Relaxed structures from a DFT study of Ti(N(CH3)2)4 adsorbed on Si-terminated TiSi(210) (axes b < c < a)

They can include metastable forms and reference structures, such as a clean host or a free molecule. Learned potentials proposed many of the starting structures, and made any amorphous part.

A slab (C8H24N4Si64Ti65), relaxed in rev-vdW-DF2 with the first 72 atoms held:
165
Lattice="13.9654 0 0 -0.3216 13.9617 0 0 0 27.5" pbc="T T F"
Si 6.966 1.031 6
Si 13.211 1.752 6
Si 3.394 4.522 6
Si 9.639 5.242 6
Si -0.178 8.012 6
Si 6.067 8.733 6
Si 10.216 11.503 6
Si 2.496 12.223 6
Ti 4.547 0.161 6.142
Ti 8.825 2.804 6.142
Ti 0.975 3.652 6.142
Ti 5.253 6.295 6.142
Ti 11.369 7.142 6.142
Ti 1.682 9.785 6.142
Ti 7.797 10.633 6.142
Ti 12.075 13.275 6.142
Ti 1.365 0.478 6.636
Ti 5.644 3.121 6.636
Ti 11.759 3.969 6.636
Ti 2.072 6.612 6.636
Ti 8.187 7.459 6.636
Ti 12.466 10.102 6.636
Ti 4.616 10.95 6.636
Ti 8.894 13.593 6.636
Si 10.945 1.531 6.778
Si 3.225 2.251 6.778
Si 7.373 5.021 6.778
Si 13.618 5.742 6.778
Si 3.802 8.511 6.778
Si 10.047 9.232 6.778
Si 0.23 12.002 6.778
Si 6.475 12.723 6.778
Si 1.505 2.589 8.426
Si 7.75 3.309 8.426
Si 11.899 6.079 8.426
Si 4.179 6.8 8.426
Si 8.327 9.57 8.426
Si 0.607 10.29 8.426
Si 4.755 13.06 8.426
Si 11.001 13.781 8.426
Ti 6.936 0.871 8.568
Ti 13.052 1.719 8.568
Ti 3.365 4.362 8.568
Ti 9.48 5.209 8.568
Ti 13.758 7.852 8.568
Ti 5.908 8.7 8.568
Ti 10.186 11.343 8.568
Ti 2.336 12.19 8.568
Ti 3.755 1.188 9.062
Ti 9.87 2.036 9.062
Ti 0.183 4.679 9.062
Ti 6.298 5.526 9.062
Ti 10.577 8.169 9.062
Ti 2.727 9.017 9.062
Ti 7.005 11.66 9.062
Ti 13.12 12.507 9.062
Si 1.336 0.318 9.204
Si 5.484 3.088 9.204
Si 11.73 3.809 9.204
Si 1.913 6.579 9.204
Si 8.158 7.299 9.204
Si 12.306 10.069 9.204
Si 4.586 10.79 9.204
Si 8.735 13.559 9.204
Si 13.582 0.656 10.852
Si 5.862 1.377 10.852
Si 10.01 4.146 10.852
Si 2.29 4.867 10.852
Si 6.438 7.637 10.852
Si 12.683 8.357 10.852
Si 2.866 11.127 10.852
Si 9.112 11.848 10.852
Ti 1.477 2.416 11.035
Ti 7.579 3.275 11.013
Ti 11.871 5.918 11.04
Ti 4.02 6.758 11.048
Ti 8.295 9.4 11.025
Ti 0.438 10.261 11.037
Ti 4.732 12.888 11.042
Ti 10.827 13.755 11.038
Ti 7.976 0.1 11.51
Ti 12.252 2.741 11.512
Ti 4.412 3.594 11.491
Ti 8.696 6.242 11.522
Ti 0.83 7.081 11.514
Ti 5.119 9.72 11.511
Ti 11.229 10.585 11.488
Ti 1.542 13.211 11.508
Si 3.63 1.108 11.621
Si 9.797 1.912 11.617
Si 0.054 4.604 11.621
Si 2.659 8.886 11.624
Si 6.884 11.586 11.625
Si 13.052 12.386 11.62
Si 6.261 5.378 11.711
Si 10.44 8.127 11.68
Ti 5.715 1.352 13.349
Ti 10.025 4.011 13.339
Ti 2.153 4.859 13.346
Ti 8.991 11.855 13.348
Ti 13.577 0.535 13.355
Si 8.172 2.196 13.45
Ti 6.404 7.529 13.359
Ti 12.581 8.348 13.351
Ti 2.863 10.998 13.353
Si 0.373 3.004 13.527
Si 4.614 5.673 13.525
Si 10.807 6.494 13.493
Si 1.056 9.174 13.534
Si 7.217 9.975 13.488
Si 11.445 12.683 13.523
Si 3.628 13.465 13.537
Ti 2.496 1.695 13.749
Ti 10.426 0.829 13.756
Ti 12.936 5.213 13.767
Ti 3.301 7.808 13.766
Ti 13.688 11.297 13.751
Ti 5.783 12.2 13.761
Ti 9.365 8.696 14.013
Si 4.296 3.389 14.116
Si 8.517 6.18 14.115
Si 11.242 10.414 14.123
Si 12.073 2.72 14.195
Ti 6.822 4.256 14.2
Si 0.822 6.903 14.201
Si 4.945 9.707 14.183
Si 1.357 13.182 14.191
Si 7.633 13.898 14.19
H 8.963 3.436 16.114
N 6.878 3.843 16.119
H 5.021 6.414 16.167
N 9.246 8.801 16.239
H 10.788 5.726 16.344
H 9.067 10.925 16.32
H 7.513 10.046 16.382
Ti 8.18 7.035 16.492
H 11.205 7.973 16.486
H 7.941 2.112 16.727
C 8.061 3.215 16.7
H 4.858 4.177 16.678
C 8.56 10.024 16.713
H 11.095 9.721 16.769
H 4.506 7.967 16.881
C 10.568 8.761 16.909
C 5.778 3.722 17.064
C 5.11 7.052 17.056
H 5.563 2.655 17.281
N 6.496 7.388 17.305
C 10.553 5.545 17.405
H 10.606 4.451 17.568
H 8.22 3.566 17.736
N 9.235 6.056 17.752
H 8.594 10.085 17.817
H 4.672 6.52 17.923
H 6.035 4.212 18.025
H 11.343 6.015 18.024
H 10.448 8.584 17.995
H 6.132 9.18 18.393
C 6.633 8.199 18.507
H 7.691 8.389 18.75
C 8.928 5.792 19.146
H 9.065 4.719 19.383
H 7.892 6.059 19.385
H 6.182 7.686 19.379
H 9.605 6.356 19.82

A slab (C8H24N4Si64Ti65), relaxed in rev-vdW-DF2 with the first 72 atoms held:
165
Lattice="13.9654 0 0 -0.3216 13.9617 0 0 0 27.5" pbc="T T F"
Si 6.966 1.031 6
Si 13.211 1.752 6
Si 3.394 4.522 6
Si 9.639 5.242 6
Si -0.178 8.012 6
Si 6.067 8.733 6
Si 10.216 11.503 6
Si 2.496 12.223 6
Ti 4.547 0.161 6.142
Ti 8.825 2.804 6.142
Ti 0.975 3.652 6.142
Ti 5.253 6.295 6.142
Ti 11.369 7.142 6.142
Ti 1.682 9.785 6.142
Ti 7.797 10.633 6.142
Ti 12.075 13.275 6.142
Ti 1.365 0.478 6.636
Ti 5.644 3.121 6.636
Ti 11.759 3.969 6.636
Ti 2.072 6.612 6.636
Ti 8.187 7.459 6.636
Ti 12.466 10.102 6.636
Ti 4.616 10.95 6.636
Ti 8.894 13.593 6.636
Si 10.945 1.531 6.778
Si 3.225 2.251 6.778
Si 7.373 5.021 6.778
Si 13.618 5.742 6.778
Si 3.802 8.511 6.778
Si 10.047 9.232 6.778
Si 0.23 12.002 6.778
Si 6.475 12.723 6.778
Si 1.505 2.589 8.426
Si 7.75 3.309 8.426
Si 11.899 6.079 8.426
Si 4.179 6.8 8.426
Si 8.327 9.57 8.426
Si 0.607 10.29 8.426
Si 4.755 13.06 8.426
Si 11.001 13.781 8.426
Ti 6.936 0.871 8.568
Ti 13.052 1.719 8.568
Ti 3.365 4.362 8.568
Ti 9.48 5.209 8.568
Ti 13.758 7.852 8.568
Ti 5.908 8.7 8.568
Ti 10.186 11.343 8.568
Ti 2.336 12.19 8.568
Ti 3.755 1.188 9.062
Ti 9.87 2.036 9.062
Ti 0.183 4.679 9.062
Ti 6.298 5.526 9.062
Ti 10.577 8.169 9.062
Ti 2.727 9.017 9.062
Ti 7.005 11.66 9.062
Ti 13.12 12.507 9.062
Si 1.336 0.318 9.204
Si 5.484 3.088 9.204
Si 11.73 3.809 9.204
Si 1.913 6.579 9.204
Si 8.158 7.299 9.204
Si 12.306 10.069 9.204
Si 4.586 10.79 9.204
Si 8.735 13.559 9.204
Si 13.582 0.656 10.852
Si 5.862 1.377 10.852
Si 10.01 4.146 10.852
Si 2.29 4.867 10.852
Si 6.438 7.637 10.852
Si 12.683 8.357 10.852
Si 2.866 11.127 10.852
Si 9.112 11.848 10.852
Ti 1.473 2.417 11.017
Ti 7.581 3.273 11.023
Ti 11.877 5.906 11.041
Ti 4.018 6.767 11.036
Ti 8.301 9.4 11.04
Ti 0.434 10.262 11.037
Ti 4.726 12.897 11.038
Ti 10.827 13.757 11.043
Ti 7.976 0.108 11.486
Ti 12.258 2.738 11.514
Ti 4.417 3.603 11.485
Ti 8.697 6.234 11.499
Ti 0.832 7.075 11.512
Ti 5.113 9.721 11.514
Ti 11.225 10.571 11.508
Ti 1.539 13.221 11.506
Si 9.796 1.917 11.627
Si 0.06 4.599 11.62
Si 10.455 8.096 11.625
Si 2.652 8.886 11.62
Si 6.879 11.586 11.627
Si 13.043 12.381 11.624
Si 3.608 1.142 11.678
Si 6.265 5.387 11.684
Ti 2.148 4.876 13.335
Ti 2.848 10.991 13.348
Ti 8.995 11.821 13.346
Ti 13.57 0.516 13.356
Ti 5.739 1.335 13.394
Ti 10.014 4.023 13.355
Ti 6.429 7.534 13.354
Ti 12.556 8.344 13.356
Si 8.179 2.215 13.518
Si 0.4 2.977 13.483
Si 4.604 5.73 13.462
Si 10.775 6.491 13.53
Si 1.038 9.171 13.526
Si 7.194 9.993 13.536
Si 11.435 12.662 13.536
Si 3.605 13.46 13.467
Ti 10.442 0.83 13.756
Ti 12.928 5.207 13.757
Ti 3.279 7.823 13.769
Ti 9.345 8.703 13.761
Ti 13.67 11.281 13.759
Ti 5.769 12.21 13.77
Si 4.347 3.449 14.031
Ti 2.563 1.715 14.06
Ti 6.783 4.295 14.062
Si 7.667 13.87 14.098
Si 12.093 2.718 14.192
Si 8.503 6.219 14.158
Si 0.811 6.901 14.198
Si 4.926 9.708 14.202
Si 11.206 10.383 14.191
Si 1.348 13.151 14.172
H 4.084 13.279 16.012
H 2.324 4.214 16.115
H 5.81 12.762 16.123
N 2.76 2.116 16.217
N 6.374 4.247 16.199
H 4.656 5.521 16.326
H 6.21 6.382 16.299
H 0.901 3.172 16.36
Ti 4.905 2.56 16.493
H 8.314 3.407 16.533
H 7.887 0.524 16.579
N 5.785 0.843 16.555
C 1.968 3.3 16.619
C 5.019 13.425 16.562
C 5.7 5.475 16.677
H 2.833 0.085 16.896
H 8.177 5.136 16.897
H 1.239 0.848 17.003
C 7.644 4.169 16.955
C 2.323 1.027 17.121
C 7.083 0.916 17.231
H 7.339 1.942 17.51
H 4.888 13.055 17.601
H 2.027 3.45 17.711
H 5.719 5.518 17.777
H 7.457 3.95 18.026
H 7.07 0.309 18.154
H 2.516 1.295 18.177
H 3.749 4.802 18.326
N 4.656 2.875 18.41
H 5.221 0.919 19.018
C 4.088 4.054 19.051
C 4.935 1.886 19.443
H 3.218 3.777 19.679
H 4.825 4.538 19.724
H 4.042 1.722 20.078
H 5.747 2.225 20.117

A slab (C8H24N4Si64Ti65), relaxed in rev-vdW-DF2 with the first 72 atoms held:
165
Lattice="13.9654 0 0 -0.3216 13.9617 0 0 0 27.5" pbc="T T F"
Si 6.966 1.031 6
Si 13.211 1.752 6
Si 3.394 4.522 6
Si 9.639 5.242 6
Si -0.178 8.012 6
Si 6.067 8.733 6
Si 10.216 11.503 6
Si 2.496 12.223 6
Ti 4.547 0.161 6.142
Ti 8.825 2.804 6.142
Ti 0.975 3.652 6.142
Ti 5.253 6.295 6.142
Ti 11.369 7.142 6.142
Ti 1.682 9.785 6.142
Ti 7.797 10.633 6.142
Ti 12.075 13.275 6.142
Ti 1.365 0.478 6.636
Ti 5.644 3.121 6.636
Ti 11.759 3.969 6.636
Ti 2.072 6.612 6.636
Ti 8.187 7.459 6.636
Ti 12.466 10.102 6.636
Ti 4.616 10.95 6.636
Ti 8.894 13.593 6.636
Si 10.945 1.531 6.778
Si 3.225 2.251 6.778
Si 7.373 5.021 6.778
Si 13.618 5.742 6.778
Si 3.802 8.511 6.778
Si 10.047 9.232 6.778
Si 0.23 12.002 6.778
Si 6.475 12.723 6.778
Si 1.505 2.589 8.426
Si 7.75 3.309 8.426
Si 11.899 6.079 8.426
Si 4.179 6.8 8.426
Si 8.327 9.57 8.426
Si 0.607 10.29 8.426
Si 4.755 13.06 8.426
Si 11.001 13.781 8.426
Ti 6.936 0.871 8.568
Ti 13.052 1.719 8.568
Ti 3.365 4.362 8.568
Ti 9.48 5.209 8.568
Ti 13.758 7.852 8.568
Ti 5.908 8.7 8.568
Ti 10.186 11.343 8.568
Ti 2.336 12.19 8.568
Ti 3.755 1.188 9.062
Ti 9.87 2.036 9.062
Ti 0.183 4.679 9.062
Ti 6.298 5.526 9.062
Ti 10.577 8.169 9.062
Ti 2.727 9.017 9.062
Ti 7.005 11.66 9.062
Ti 13.12 12.507 9.062
Si 1.336 0.318 9.204
Si 5.484 3.088 9.204
Si 11.73 3.809 9.204
Si 1.913 6.579 9.204
Si 8.158 7.299 9.204
Si 12.306 10.069 9.204
Si 4.586 10.79 9.204
Si 8.735 13.559 9.204
Si 13.582 0.656 10.852
Si 5.862 1.377 10.852
Si 10.01 4.146 10.852
Si 2.29 4.867 10.852
Si 6.438 7.637 10.852
Si 12.683 8.357 10.852
Si 2.866 11.127 10.852
Si 9.112 11.848 10.852
Ti 1.485 2.415 11.039
Ti 7.592 3.277 11.04
Ti 11.873 5.908 11.038
Ti 4.004 6.772 11.035
Ti 0.433 10.266 11.043
Ti 4.726 12.887 11.017
Ti 10.832 13.745 11.018
Ti 8.29 9.409 11.053
Ti 7.987 0.109 11.491
Ti 12.27 2.742 11.498
Ti 4.402 3.586 11.507
Ti 8.685 6.229 11.513
Ti 0.831 7.081 11.508
Ti 5.112 9.729 11.501
Ti 11.225 10.579 11.501
Ti 1.543 13.209 11.513
Si 3.633 1.107 11.622
Si 0.062 4.605 11.623
Si 6.224 5.397 11.619
Si 10.451 8.096 11.621
Si 2.648 8.892 11.622
Si 13.048 12.388 11.628
Si 9.837 1.895 11.694
Si 6.857 11.603 11.695
Ti 5.722 1.391 13.338
Ti 12.56 8.34 13.349
Ti 8.989 11.808 13.346
Ti 13.589 0.532 13.355
Ti 10.007 4.041 13.356
Ti 2.163 4.858 13.354
Ti 6.428 7.505 13.351
Ti 2.852 10.988 13.353
Si 8.18 2.244 13.487
Si 0.389 3.001 13.523
Si 4.613 5.687 13.525
Si 10.774 6.498 13.533
Si 1.037 9.175 13.535
Si 7.199 9.971 13.541
Si 11.42 12.688 13.501
Si 3.656 13.45 13.49
Ti 2.538 1.717 13.759
Ti 6.852 4.337 13.766
Ti 12.921 5.209 13.76
Ti 3.27 7.789 13.755
Ti 9.357 8.709 13.758
Ti 13.689 11.304 13.762
Si 7.594 13.911 14.032
Ti 10.358 0.815 14.103
Si 4.912 9.65 14.145
Si 11.228 10.389 14.143
Ti 5.81 12.174 14.119
Si 12.089 2.727 14.155
Si 4.378 3.419 14.183
Si 8.507 6.217 14.198
Si 0.808 6.895 14.19
Si 1.381 13.19 14.189
H 9.423 11.653 15.915
H 6.157 1.716 16.082
N 10.1 0.771 16.229
N 5.931 12.238 16.247
H 4.522 13.848 16.312
H 9.064 2.635 16.391
H 11.235 13.179 16.413
H 6.912 10.371 16.585
Ti 7.823 13.546 16.616
H 10.819 2.73 16.677
H 3.842 12.248 16.686
H 12.159 0.849 16.775
C 9.918 2.107 16.837
H 5.154 10.347 16.838
C 4.732 12.894 16.811
C 11.287 0.175 16.876
H 8.996 10.312 17.005
C 6.068 10.958 16.967
C 9.402 11.343 16.984
C 6.367 1.891 17.147
H 6.788 2.914 17.233
H 10.463 11.302 17.299
N 7.29 0.905 17.672
H 5.402 1.877 17.69
N 8.619 12.26 17.77
H 9.762 2.025 17.928
H 4.864 13.085 17.895
H 11.105 0.007 17.956
H 6.204 11.129 18.051
C 7.576 1.142 19.077
H 7.83 2.206 19.245
C 8.533 11.881 19.162
H 8.251 10.814 19.258
H 8.427 0.542 19.424
H 6.697 0.908 19.709
H 9.508 12.009 19.673
H 7.78 12.474 19.696

A slab (C8H24N4Si64Ti65), relaxed in rev-vdW-DF2 with the first 72 atoms held:
165
Lattice="13.9654 0 0 -0.3216 13.9617 0 0 0 27.5" pbc="T T F"
Si 6.966 1.031 6
Si 13.211 1.752 6
Si 3.394 4.522 6
Si 9.639 5.242 6
Si -0.178 8.012 6
Si 6.067 8.733 6
Si 10.216 11.503 6
Si 2.496 12.223 6
Ti 4.547 0.161 6.142
Ti 8.825 2.804 6.142
Ti 0.975 3.652 6.142
Ti 5.253 6.295 6.142
Ti 11.369 7.142 6.142
Ti 1.682 9.785 6.142
Ti 7.797 10.633 6.142
Ti 12.075 13.275 6.142
Ti 1.365 0.478 6.636
Ti 5.644 3.121 6.636
Ti 11.759 3.969 6.636
Ti 2.072 6.612 6.636
Ti 8.187 7.459 6.636
Ti 12.466 10.102 6.636
Ti 4.616 10.95 6.636
Ti 8.894 13.593 6.636
Si 10.945 1.531 6.778
Si 3.225 2.251 6.778
Si 7.373 5.021 6.778
Si 13.618 5.742 6.778
Si 3.802 8.511 6.778
Si 10.047 9.232 6.778
Si 0.23 12.002 6.778
Si 6.475 12.723 6.778
Si 1.505 2.589 8.426
Si 7.75 3.309 8.426
Si 11.899 6.079 8.426
Si 4.179 6.8 8.426
Si 8.327 9.57 8.426
Si 0.607 10.29 8.426
Si 4.755 13.06 8.426
Si 11.001 13.781 8.426
Ti 6.936 0.871 8.568
Ti 13.052 1.719 8.568
Ti 3.365 4.362 8.568
Ti 9.48 5.209 8.568
Ti 13.758 7.852 8.568
Ti 5.908 8.7 8.568
Ti 10.186 11.343 8.568
Ti 2.336 12.19 8.568
Ti 3.755 1.188 9.062
Ti 9.87 2.036 9.062
Ti 0.183 4.679 9.062
Ti 6.298 5.526 9.062
Ti 10.577 8.169 9.062
Ti 2.727 9.017 9.062
Ti 7.005 11.66 9.062
Ti 13.12 12.507 9.062
Si 1.336 0.318 9.204
Si 5.484 3.088 9.204
Si 11.73 3.809 9.204
Si 1.913 6.579 9.204
Si 8.158 7.299 9.204
Si 12.306 10.069 9.204
Si 4.586 10.79 9.204
Si 8.735 13.559 9.204
Si 13.582 0.656 10.852
Si 5.862 1.377 10.852
Si 10.01 4.146 10.852
Si 2.29 4.867 10.852
Si 6.438 7.637 10.852
Si 12.683 8.357 10.852
Si 2.866 11.127 10.852
Si 9.112 11.848 10.852
Ti 1.478 2.419 11.034
Ti 7.582 3.274 11.031
Ti 11.871 5.912 11.036
Ti 8.298 9.403 11.037
Ti 0.429 10.269 11.044
Ti 4.733 12.888 11.021
Ti 10.831 13.745 11.013
Ti 4.021 6.757 11.052
Ti 7.989 0.113 11.461
Ti 12.264 2.746 11.499
Ti 4.415 3.603 11.487
Ti 8.697 6.238 11.48
Ti 0.83 7.082 11.509
Ti 5.107 9.717 11.515
Ti 11.224 10.582 11.508
Ti 1.531 13.219 11.504
Si 3.634 1.127 11.62
Si 0.056 4.61 11.617
Si 10.453 8.105 11.618
Si 2.649 8.887 11.625
Si 6.873 11.581 11.624
Si 13.039 12.392 11.635
Si 9.841 1.893 11.663
Si 6.269 5.382 11.702
Ti 9.989 4.025 13.348
Ti 2.156 4.869 13.347
Ti 2.831 10.985 13.348
Ti 8.988 11.792 13.332
Ti 13.566 0.548 13.359
Si 8.14 2.186 13.366
Ti 6.39 7.542 13.353
Ti 12.549 8.357 13.355
Si 3.561 13.451 13.417
Si 0.378 3.017 13.519
Si 4.616 5.686 13.512
Si 10.766 6.504 13.523
Si 1.029 9.174 13.535
Si 7.175 9.987 13.54
Si 11.404 12.708 13.51
Ti 5.711 1.301 13.593
Ti 2.494 1.699 13.749
Ti 9.347 8.73 13.749
Ti 12.917 5.222 13.751
Ti 3.273 7.803 13.772
Ti 13.662 11.296 13.771
Ti 5.71 12.172 13.756
Ti 10.332 0.876 14.038
Si 7.62 13.827 13.996
Si 12.084 2.745 14.147
Si 4.301 3.419 14.113
Ti 6.895 4.261 14.105
Si 8.476 6.294 14.084
Si 0.803 6.902 14.194
Si 4.902 9.695 14.208
Si 11.203 10.412 14.183
Si 1.335 13.185 14.196
H 9.788 3.953 15.835
H 6.269 12.751 15.827
H 4.442 12.911 15.784
N 5.841 0.805 15.889
H 5.846 4.954 15.861
Ti 7.789 1.708 16.073
N 7.678 3.841 16.056
N 9.861 0.834 16.165
H 8.817 12.765 16.204
C 5.388 13.333 16.192
H 10.574 12.935 16.408
H 3.823 1.086 16.512
C 8.993 4.31 16.519
H 9.041 5.413 16.519
H 4.828 2.543 16.593
C 6.576 4.609 16.649
H 10.943 2.596 16.733
C 9.6 13.393 16.656
C 4.84 1.46 16.755
H 11.765 1.075 17.09
C 10.777 1.57 17.069
H 6.94 5.527 17.134
H 5.354 13.126 17.276
H 5.962 4.034 17.358
H 9.245 3.941 17.527
H 5.031 1.251 17.824
H 9.499 13.36 17.754
H 7.347 13.563 17.934
N 7.666 1.727 18.04
H 10.373 1.586 18.099
C 7.595 0.416 18.666
H 7.636 3.745 18.711
C 7.539 2.723 19.084
H 6.643 0.284 19.221
H 8.414 0.274 19.4
H 6.558 2.644 19.6
H 8.316 2.578 19.864
